Relaxed surfaces of ZnSnN2 (P-4m2)

Miller indices refer to the conventional cell with roughly a = 3.4 Å, c = 4.8 Å. A slab's termination, or an adsorbate's site, needn't be the most stable one. Unless it was free, the lattice is the bulk crystal's, which may come from another functional.

A (001) slab (12 N, 6 Sn and 6 Zn atoms), relaxed in r2SCAN:
24
Lattice="4.7822 0 0 0 4.7822 0 0 0 28.3851" pbc="T T F"
Zn 0 0 7.667
N 1.232 1.232 8.265
N 3.55 3.55 8.265
Sn 2.391 0 9.485
Sn 0 2.391 9.485
N 3.579 1.203 10.693
N 1.203 3.579 10.693
Zn 0 0 11.836
Zn 2.391 2.391 11.847
N 1.193 1.193 12.993
N 3.589 3.589 12.993
Sn 2.391 0 14.193
Sn 0 2.391 14.193
N 3.584 1.198 15.392
N 1.198 3.584 15.392
Zn 0 0 16.538
Zn 2.391 2.391 16.549
N 1.188 1.188 17.692
N 3.594 3.594 17.692
Sn 2.391 0 18.9
Sn 0 2.391 18.9
N 3.623 1.159 20.12
N 1.159 3.623 20.12
Zn 2.391 2.391 20.718

A (001) slab (12 N, 6 Sn and 6 Zn atoms), relaxed in r2SCAN with the first 8 atoms held:
24
Lattice="3.3816 0 0 0 6.7631 0 0 0 27.2339" pbc="T T F"
Zn 0 0 11.842
Zn 0 3.382 11.842
N 1.691 0 12.993
N 1.691 3.382 12.993
Sn 1.691 1.691 14.193
Sn 1.691 5.072 14.193
N 0 1.691 15.392
N 0 5.072 15.392
Zn 0 3.875 7.23
Zn 0 6.27 7.23
N 1.691 0.027 8.239
N 1.691 3.355 8.238
Sn 1.691 1.691 9.471
Sn 1.691 5.072 9.483
N 0 1.691 10.671
N 0 5.072 10.663
Zn 0 0 16.557
Zn 0 3.382 16.557
N 1.691 0.001 17.66
N 1.691 3.385 17.663
Sn 1.691 1.693 18.929
Sn 1.691 5.076 18.933
N 0 0.553 22.808
N 0 6.222 22.81

A (101) slab (12 N, 6 Sn and 6 Zn atoms), relaxed in r2SCAN with the first 8 atoms held:
24
Lattice="3.3816 0 0 0 5.7914 0 0 0 28.7068" pbc="T T F"
Zn 0 1.843 12.631
Sn 1.691 4.738 12.631
N 1.691 2.777 13.303
N 0 5.712 13.331
Sn 1.691 2.764 15.376
Zn 0 5.66 15.376
N 1.691 0.803 16.048
N 0 3.738 16.076
Sn 1.691 2.807 6.868
Zn 0 5.656 7.521
N 1.691 0.867 7.811
N 0 3.734 7.796
Zn 0 3.811 9.843
Sn 1.691 0.951 9.905
N 1.691 4.763 10.547
N 0 1.919 10.588
Sn 1.691 0.764 18.142
Zn 0 3.695 18.13
N 1.691 4.598 18.748
N 0 1.773 18.788
Zn 0 1.66 20.937
Sn 1.691 4.537 20.89
N 1.691 2.534 21.247
N 0 5.539 21.382

A (112) slab (14 N, 7 Sn and 7 Zn atoms), relaxed in r2SCAN:
28
Lattice="4.7822 0 0 0 6.7064 0 0 0 24.3727" pbc="T T F"
N 1.197 3.38 7.091
N 1.26 6.674 7.169
Sn 2.221 1.728 7.349
Zn 2.176 4.979 7.367
N 3.648 1.657 8.847
Zn 0.03 3.317 8.759
N 3.616 4.955 8.804
Sn 0.013 6.648 8.815
Zn 2.413 1.591 10.529
N 1.225 3.255 10.484
Sn 2.422 4.946 10.52
N 1.223 6.638 10.526
N 3.624 1.545 12.164
Sn 0.04 3.239 12.186
N 3.624 4.933 12.209
Zn 0.041 6.592 12.186
Zn 2.413 4.887 13.843
N 1.223 6.547 13.846
Sn 2.422 1.533 13.853
N 1.225 3.224 13.889
N 3.648 4.821 15.525
N 3.616 1.524 15.569
Zn 0.03 3.161 15.614
Sn 0.013 6.536 15.558
Zn 2.176 1.499 17.006
Sn 2.221 4.75 17.023
N 1.26 6.511 17.204
N 1.197 3.098 17.282

A (100) slab (10 N, 5 Sn and 5 Zn atoms), relaxed in r2SCAN with the first 8 atoms held:
20
Lattice="3.3816 0 0 0 4.7017 0 0 0 29.497" pbc="T T F"
Zn 0 0 12.212
N 1.691 1.151 12.212
Sn 1.691 2.351 13.903
N 0 3.55 13.903
Zn 0 0 15.594
N 1.691 1.151 15.594
Sn 1.691 2.351 17.285
N 0 3.55 17.285
N 0 3.591 7.079
Sn 1.691 2.458 7.172
Zn 0 0.024 8.819
N 1.691 1.151 8.809
Sn 1.691 2.353 10.531
N 0 3.556 10.499
Zn 0 0 18.971
N 1.691 1.151 18.959
Sn 1.691 2.309 20.725
N 0 3.504 20.653
Zn 0 0.186 22.107
N 1.691 0.982 22.275

A (201) slab (14 N, 7 Sn and 7 Zn atoms), relaxed in r2SCAN with the first 10 atoms held:
28
Lattice="3.3816 0 0 0 9.9929 0 0 0 25.0276" pbc="T T F"
N 1.691 9.932 10.712
Sn 1.691 6.064 11.118
N 0 7.193 11.524
Zn 0 3.28 11.913
N 1.691 4.363 12.303
Sn 1.691 0.496 12.709
N 0 1.625 13.115
Zn 0 7.704 13.504
N 1.691 8.788 13.894
Sn 1.691 4.92 14.3
Zn 0 0.086 7.462
N 1.691 0.912 7.546
Sn 1.691 7.138 7.726
N 0 8.249 8.287
Zn 0 4.472 9.046
N 1.691 5.484 9.092
Sn 1.691 1.609 9.456
N 0 2.738 9.91
Zn 0 8.84 10.314
N 0 6.029 14.693
Zn 0 2.056 15.129
N 1.691 3.189 15.47
Sn 1.691 9.322 15.975
N 0 0.445 16.263
Zn 0 6.634 16.77
N 1.691 7.479 16.88
Sn 1.691 3.948 17.381
N 0 4.824 17.978

A (113) slab (32 N, 16 Sn and 16 Zn atoms), relaxed in r2SCAN with the first 26 atoms held:
64
Lattice="8.904 0 0 -2.5685 9.2131 0 0 0 24.7661" pbc="T T F"
Sn 6.935 4.416 10.417
Sn 5.65 9.022 10.417
N 0.591 1.406 10.765
N -0.694 6.012 10.765
Zn 2.483 0.692 11.072
Zn 1.198 5.299 11.072
N 3.733 2.282 11.38
N 2.448 6.888 11.38
Sn 5.65 1.575 11.728
Sn 4.366 6.182 11.728
N 6.926 3.172 12.076
N 5.642 7.779 12.076
Zn -0.086 2.458 12.383
Zn -1.37 7.065 12.383
N 1.164 4.048 12.691
N -0.12 8.655 12.691
Sn 3.082 3.342 13.038
Sn 1.798 7.948 13.038
N 5.642 0.332 13.386
N 4.358 4.938 13.386
Zn 6.25 4.225 13.694
Zn 4.965 8.831 13.694
N -0.12 1.208 14.001
N -1.404 5.814 14.001
Sn 1.798 0.501 14.349
Sn 0.513 5.108 14.349
N -0.037 6.337 7.321
N 1.24 1.604 7.408
Zn 0.302 0.03 7.542
Sn 1.779 5.751 7.887
Sn 3.145 1.056 8
N 3.198 7.126 8.041
N 4.435 2.523 8.067
Zn 4.846 6.467 8.636
Zn 6.152 1.988 8.661
N 6.266 7.869 8.742
N 7.535 3.311 8.809
Sn -0.66 7.156 9.04
Sn 0.534 2.713 9.072
N 1.868 4.257 9.38
N 0.565 8.816 9.463
Zn 3.742 3.557 9.685
Zn 2.492 8.129 9.669
N 6.297 0.491 10.043
N 5.017 5.108 10.063
N 3.085 2.074 14.72
N 1.799 6.699 14.709
Zn 4.963 1.413 15.09
Zn 3.688 5.983 15.089
N 4.974 7.576 15.311
N 6.215 2.973 15.38
Sn 8.155 2.353 15.689
Sn 6.882 6.777 15.731
N 0.565 3.847 15.952
N -0.696 8.416 16.034
Zn 2.433 3.425 16.109
Zn 1.238 7.958 16.129
N 4.901 0.17 16.729
N 3.615 4.754 16.691
Sn 4.208 8.805 16.781
Sn 5.527 4.304 16.867
Zn 0.834 0.185 17.226
N 8.122 1.047 17.363
N 6.78 5.743 17.442
